Relaxed point defects in Ga2AsP (R3m)

Each is one defect in a periodic cell, named by the atoms that it adds and removes. Nearby atoms may have rearranged, and its site needn't be the most stable one. Unless it was free, the lattice is the bulk crystal's, which may come from another functional.

As in place of one Ga atom (As25Ga47P24, charge +2), relaxed in r2SCAN:
96
Lattice="3.93 -11.3448 -6.4202 7.8599 -9.0758 6.4202 -9.8249 -10.2103 0" pbc="T T T"
P 0.009 -18.154 -4.056
P -1.956 -14.751 -4.056
P 3.929 -11.339 -4.082
P -1.947 -21.55 -4.039
P -3.916 -18.137 -4.041
P 1.964 -14.761 -4.045
P 5.901 -14.762 -4.041
P -0.014 -11.34 -4.046
P 1.955 -7.922 -4.042
Ga -3.879 -22.713 -3.312
Ga 0.023 -22.693 -3.295
Ga -1.949 -19.276 -3.292
Ga 1.972 -19.285 -3.294
Ga -5.893 -19.219 -3.31
Ga -3.924 -15.86 -3.292
Ga -0.006 -15.894 -3.289
Ga 3.931 -15.896 -3.29
Ga -1.977 -12.486 -3.293
Ga 1.917 -12.504 -3.312
Ga -0.011 -9.064 -3.294
As 1.972 -26.069 -0.866
As 0.007 -22.688 -0.854
As 3.933 -22.687 -0.862
As 5.92 -19.278 -0.859
As 9.794 -19.259 -0.853
As -3.924 -15.877 -0.851
As 7.859 -15.897 -0.851
As -5.875 -12.479 -0.86
As -1.958 -12.473 -0.852
As 1.983 -12.466 -0.868
As 5.888 -12.48 -0.866
As -3.942 -9.059 -0.855
As -0.014 -9.072 -0.852
As 3.921 -9.086 -0.865
As -1.951 -5.657 -0.86
As 1.953 -5.665 -0.851
As 0.007 -2.312 -0.857
As -1.953 -19.283 -0.85
As 1.987 -19.287 -0.847
As 0.012 -15.875 -0.847
As 3.929 -15.887 -0.846
Ga 0.025 -27.16 0.038
Ga 3.912 -27.168 0.041
Ga -1.952 -23.814 -0.003
Ga 1.972 -23.798 0.01
Ga 5.87 -23.838 0.01
Ga 7.828 -20.468 0.034
Ga -3.92 -20.413 -0.02
Ga 0.018 -20.417 -0.015
Ga 3.951 -20.423 0.003
Ga -5.881 -17.008 -0.004
Ga -1.954 -17.007 -0.017
Ga 1.963 -17.021 0.009
Ga 5.891 -17.015 0.013
Ga -7.794 -13.62 0.039
Ga -3.907 -13.613 0.006
Ga 0.01 -13.603 -0.008
Ga 3.93 -13.618 -0.003
Ga -5.854 -10.244 0.043
Ga -1.977 -10.209 0.01
Ga 1.95 -10.203 0
Ga -3.924 -6.792 0.012
Ga -0.003 -6.807 0.011
Ga -2.02 -3.405 0.035
P -1.957 -17.001 2.348
P 5.888 -10.213 2.346
P 1.969 -23.819 2.366
P 0.016 -20.422 2.351
P 3.937 -20.416 2.361
P 1.96 -17.02 2.379
P 5.891 -17.013 2.367
P -3.928 -13.611 2.362
P 0.008 -13.606 2.353
P 3.928 -13.614 2.355
P 7.854 -13.6 2.37
P -1.961 -10.204 2.365
P 1.963 -10.208 2.356
P 0.004 -6.81 2.364
P 3.941 -6.818 2.369
Ga 0.003 -24.93 3.123
Ga 1.981 -21.552 3.11
Ga -1.958 -21.521 3.058
Ga -3.898 -18.157 3.057
Ga -0.017 -18.159 3.061
Ga 3.93 -18.153 3.119
Ga -5.875 -14.754 3.121
Ga -1.957 -14.728 3.102
Ga 1.96 -14.742 3.108
Ga 5.887 -14.741 3.112
Ga 0 -11.34 3.112
Ga 3.918 -11.347 3.099
Ga 1.966 -7.944 3.113
As 0.034 -18.128 5.57
As 1.965 -14.767 5.556
As 3.909 -11.362 5.551
As -1.964 -19.282 6.396

P in place of one Ga atom (As24Ga47P25, charge +2), relaxed in r2SCAN:
96
Lattice="3.93 -11.3448 -6.4202 7.8599 -9.0758 6.4202 -9.8249 -10.2103 0" pbc="T T T"
P -5.894 -21.551 -6.416
P 3.936 -11.335 -4.174
P 0.011 -18.151 -4.053
P -1.966 -14.749 -4.055
P -1.944 -21.548 -4.04
P -3.915 -18.136 -4.045
P 1.97 -14.762 -4.047
P 5.911 -14.772 -4.035
P -0.011 -11.335 -4.045
P 1.95 -7.912 -4.041
Ga -3.877 -22.716 -3.335
Ga 0.019 -22.697 -3.291
Ga -1.95 -19.276 -3.295
Ga 1.975 -19.29 -3.301
Ga -5.896 -19.216 -3.331
Ga -3.93 -15.862 -3.291
Ga -0.007 -15.887 -3.298
Ga 3.936 -15.897 -3.287
Ga -1.971 -12.485 -3.292
Ga 1.928 -12.499 -3.335
Ga -0.013 -9.059 -3.291
As 1.964 -26.065 -0.865
As 3.937 -22.682 -0.855
As -1.952 -19.281 -0.854
As 1.988 -19.286 -0.856
As 5.932 -19.279 -0.855
As -3.923 -15.877 -0.85
As 0.007 -15.879 -0.856
As -5.874 -12.486 -0.856
As -1.958 -12.472 -0.85
As 1.99 -12.463 -0.886
As 5.887 -12.479 -0.885
As 3.923 -9.081 -0.882
As -1.947 -5.648 -0.856
As 0.006 -22.686 -0.85
As 9.876 -19.315 -0.82
As 3.928 -15.896 -0.84
As 7.87 -15.902 -0.841
As -3.96 -9.058 -0.844
As -0.02 -9.064 -0.848
As 1.957 -5.65 -0.842
As 0.004 -2.212 -0.823
Ga 0.033 -27.185 0.039
Ga 3.89 -27.191 0.037
Ga -1.954 -23.813 -0.01
Ga 1.972 -23.796 0.01
Ga 5.871 -23.844 0.01
Ga 7.848 -20.47 0.036
Ga -3.923 -20.414 -0.032
Ga 0.019 -20.414 -0.016
Ga 3.956 -20.417 0.003
Ga -5.88 -17.009 -0.006
Ga -1.956 -17.009 -0.014
Ga 1.954 -17.025 0.013
Ga 5.897 -17.016 0.017
Ga -7.811 -13.599 0.045
Ga -3.906 -13.615 0.009
Ga 0.015 -13.603 -0.022
Ga 3.934 -13.619 -0.013
Ga -5.883 -10.249 0.043
Ga -1.988 -10.205 0.01
Ga 1.952 -10.198 -0.014
Ga -3.922 -6.784 0.013
Ga 0.002 -6.799 0.014
Ga -2.008 -3.388 0.033
P 0.012 -20.421 2.349
P 0.007 -13.6 2.342
P 3.919 -13.617 2.348
P 1.965 -10.21 2.345
P 5.883 -10.217 2.336
P 1.967 -23.815 2.365
P 3.937 -20.423 2.362
P -1.959 -17.005 2.351
P 1.962 -17.02 2.385
P 5.886 -17.005 2.373
P -3.923 -13.615 2.364
P 7.853 -13.588 2.368
P -1.964 -10.213 2.364
P 0.013 -6.812 2.369
P 3.951 -6.824 2.372
Ga -0.001 -24.921 3.129
Ga 1.975 -21.551 3.115
Ga -1.963 -21.51 3.069
Ga -3.891 -18.17 3.069
Ga -0.02 -18.162 3.071
Ga 3.93 -18.159 3.128
Ga -5.865 -14.762 3.131
Ga -1.953 -14.73 3.102
Ga 1.951 -14.74 3.116
Ga 5.888 -14.729 3.114
Ga 0.003 -11.338 3.115
Ga 3.917 -11.35 3.099
Ga 1.978 -7.949 3.116
As -0.054 -18.18 5.601
As 1.95 -14.777 5.568
As 3.909 -11.364 5.552

Ga in place of one P atom (As24Ga49P23, charge -2), relaxed in r2SCAN:
96
Lattice="3.93 -11.3448 -6.4202 7.8599 -9.0758 6.4202 -9.8249 -10.2103 0" pbc="T T T"
Ga 3.918 -11.333 -6.395
P -1.929 -21.581 -4.051
P -0.015 -18.178 -4.06
P 5.923 -14.768 -4.051
P -1.952 -14.725 -4.059
P -3.925 -18.112 -4.048
P 1.937 -14.773 -4.044
P -0.036 -11.347 -4.042
Ga 3.932 -11.348 -4.049
P 1.958 -7.906 -4.044
Ga -3.945 -22.679 -3.319
Ga 0.024 -22.678 -3.314
Ga -5.895 -19.304 -3.328
Ga -1.986 -19.307 -3.323
Ga 1.966 -19.286 -3.31
Ga -3.908 -15.864 -3.317
Ga 0.002 -15.905 -3.32
Ga 3.935 -15.864 -3.319
Ga -1.984 -12.451 -3.315
Ga 1.98 -12.467 -3.322
Ga 0.014 -9.075 -3.308
As 0.001 -22.694 -0.855
As -1.974 -19.29 -0.863
As 1.961 -19.28 -0.86
As 9.821 -19.284 -0.898
As -3.938 -15.877 -0.856
As -0.005 -15.879 -0.862
As 3.934 -15.868 -0.865
As 7.867 -15.88 -0.855
As -5.906 -12.478 -0.853
As -1.967 -12.481 -0.854
As -3.932 -9.085 -0.853
As 0.011 -9.079 -0.853
As 3.929 -9.041 -0.851
As 1.969 -5.66 -0.857
As 0 -2.257 -0.886
As 1.956 -26.107 -0.836
As 3.933 -22.69 -0.842
As 5.899 -19.285 -0.847
As 1.93 -12.5 -0.843
As 5.926 -12.497 -0.844
As -1.958 -5.668 -0.846
Ga 3.931 -27.246 0.014
Ga 1.963 -23.829 0.005
Ga 5.912 -23.817 0.002
Ga -0.007 -20.418 -0.005
Ga 3.929 -20.411 0.002
Ga 7.878 -20.404 0.021
Ga -1.969 -17.017 -0.006
Ga 1.974 -16.999 -0.016
Ga 5.898 -17.005 -0.001
Ga 9.812 -17.038 0.022
Ga -3.938 -13.607 0.009
Ga -0.002 -13.612 0.036
Ga 3.931 -13.586 -0.006
Ga 7.856 -13.618 0.026
Ga -5.916 -10.201 0.01
Ga -1.951 -10.207 -0.001
Ga 1.99 -10.22 -0.01
Ga 5.873 -10.22 -0.01
Ga -3.92 -6.811 0
Ga 0.012 -6.805 0
Ga 3.919 -6.802 0.022
Ga -1.942 -3.391 0.019
Ga 1.942 -3.391 0.017
P 1.974 -17.002 2.338
P 1.962 -23.822 2.366
P -0.019 -20.416 2.355
P 3.897 -20.414 2.361
P -1.973 -17.022 2.353
P 5.893 -17.019 2.362
P -3.93 -13.618 2.37
P -0.009 -13.625 2.393
P 3.934 -13.609 2.363
P 7.857 -13.616 2.368
P -1.933 -10.215 2.361
P 1.975 -10.215 2.36
P 5.893 -10.21 2.352
P -0.001 -6.806 2.363
P 3.922 -6.807 2.364
Ga -0.019 -24.952 3.114
Ga -1.983 -21.569 3.114
Ga 1.94 -21.549 3.115
Ga -3.954 -18.151 3.103
Ga 0.015 -18.135 3.105
Ga 3.927 -18.142 3.116
Ga -5.903 -14.764 3.117
Ga -1.973 -14.759 3.137
Ga 1.974 -14.742 3.127
Ga 5.896 -14.749 3.123
Ga 0.02 -11.346 3.127
Ga 3.941 -11.339 3.128
Ga 1.964 -7.943 3.121
As -0.006 -18.153 5.527
As 1.967 -14.752 5.578
As 3.945 -11.336 5.578

Ga in place of one As atom (As23Ga49P24, charge -2), relaxed in r2SCAN:
96
Lattice="3.93 -11.3448 -6.4202 7.8599 -9.0758 6.4202 -9.8249 -10.2103 0" pbc="T T T"
P -1.965 -21.553 -4.063
P -3.931 -18.152 -4.063
P 0.004 -18.14 -4.074
P 5.901 -14.754 -4.056
P -0.001 -11.323 -4.052
P 3.923 -11.348 -4.066
P 1.961 -7.939 -4.061
P -1.99 -14.766 -4.046
P 1.991 -14.762 -4.047
Ga -3.935 -22.688 -3.305
Ga 0.004 -22.681 -3.298
Ga -5.895 -19.286 -3.304
Ga -1.953 -19.273 -3.315
Ga 1.963 -19.276 -3.298
Ga -3.928 -15.882 -3.283
Ga 0.003 -15.861 -3.31
Ga 3.927 -15.888 -3.291
Ga -1.947 -12.49 -3.307
Ga 1.947 -12.489 -3.309
Ga -0.007 -9.079 -3.293
As -1.954 -19.273 -0.871
As 0.003 -15.88 -0.851
As 3.933 -15.878 -0.852
As 1.965 -12.473 -0.857
As 5.881 -12.474 -0.855
As 0.003 -9.072 -0.853
As 3.929 -9.079 -0.854
As 1.978 -26.07 -0.845
As -0.027 -22.687 -0.848
As 3.924 -22.701 -0.829
As 1.971 -19.288 -0.846
As 5.915 -19.266 -0.834
As 9.811 -19.266 -0.838
As -3.936 -15.894 -0.833
As 7.858 -15.883 -0.841
As -5.869 -12.483 -0.849
As -1.954 -12.481 -0.849
As -3.929 -9.068 -0.842
As -1.941 -5.658 -0.837
As 1.966 -5.674 -0.846
As 0.012 -2.301 -0.84
Ga 0.021 -27.22 -0.007
Ga 3.937 -27.243 -0.01
Ga 1.958 -23.793 -0.002
Ga 5.973 -23.773 -0.007
Ga 7.864 -20.51 -0.012
Ga -3.911 -20.406 -0.002
Ga 0.004 -20.413 0.003
Ga 3.957 -20.421 -0.011
Ga -1.955 -17.011 0.013
Ga 1.972 -17.013 0.005
Ga 5.879 -17.017 0.008
Ga -7.844 -13.602 -0.003
Ga -3.909 -13.615 0.008
Ga 0.011 -13.609 0.013
Ga 3.915 -13.621 0.008
Ga 7.839 -13.61 0.01
Ga -5.892 -10.207 -0.005
Ga -1.96 -10.205 0.004
Ga 1.949 -10.207 0.006
Ga -3.925 -6.773 -0.022
Ga -0.013 -6.811 0.006
Ga 3.924 -6.811 0.02
Ga -2.042 -3.349 -0.004
P 3.931 -13.605 2.341
P 1.964 -10.21 2.337
P 5.893 -10.209 2.334
P 1.964 -23.819 2.365
P -0.001 -20.422 2.365
P 3.94 -20.424 2.36
P -1.957 -17.02 2.374
P 1.975 -17.011 2.367
P 5.896 -17.01 2.368
P -3.923 -13.613 2.37
P 0.012 -13.608 2.373
P 7.853 -13.611 2.369
P -1.96 -10.207 2.366
P 0.004 -6.809 2.365
P 3.926 -6.815 2.378
Ga -0.002 -24.953 3.121
Ga -1.982 -21.54 3.132
Ga 1.973 -21.546 3.121
Ga -3.925 -18.167 3.133
Ga 0.015 -18.151 3.125
Ga 3.938 -18.154 3.125
Ga -5.89 -14.752 3.127
Ga -1.95 -14.744 3.126
Ga 1.988 -14.736 3.143
Ga 5.874 -14.736 3.138
Ga 0.017 -11.33 3.142
Ga 1.957 -7.96 3.141
Ga 3.927 -11.337 3.201
As -0.019 -18.176 5.574
As 1.94 -14.741 5.59
Ga 3.93 -11.346 5.553
Ga 7.832 -9.1 6.404
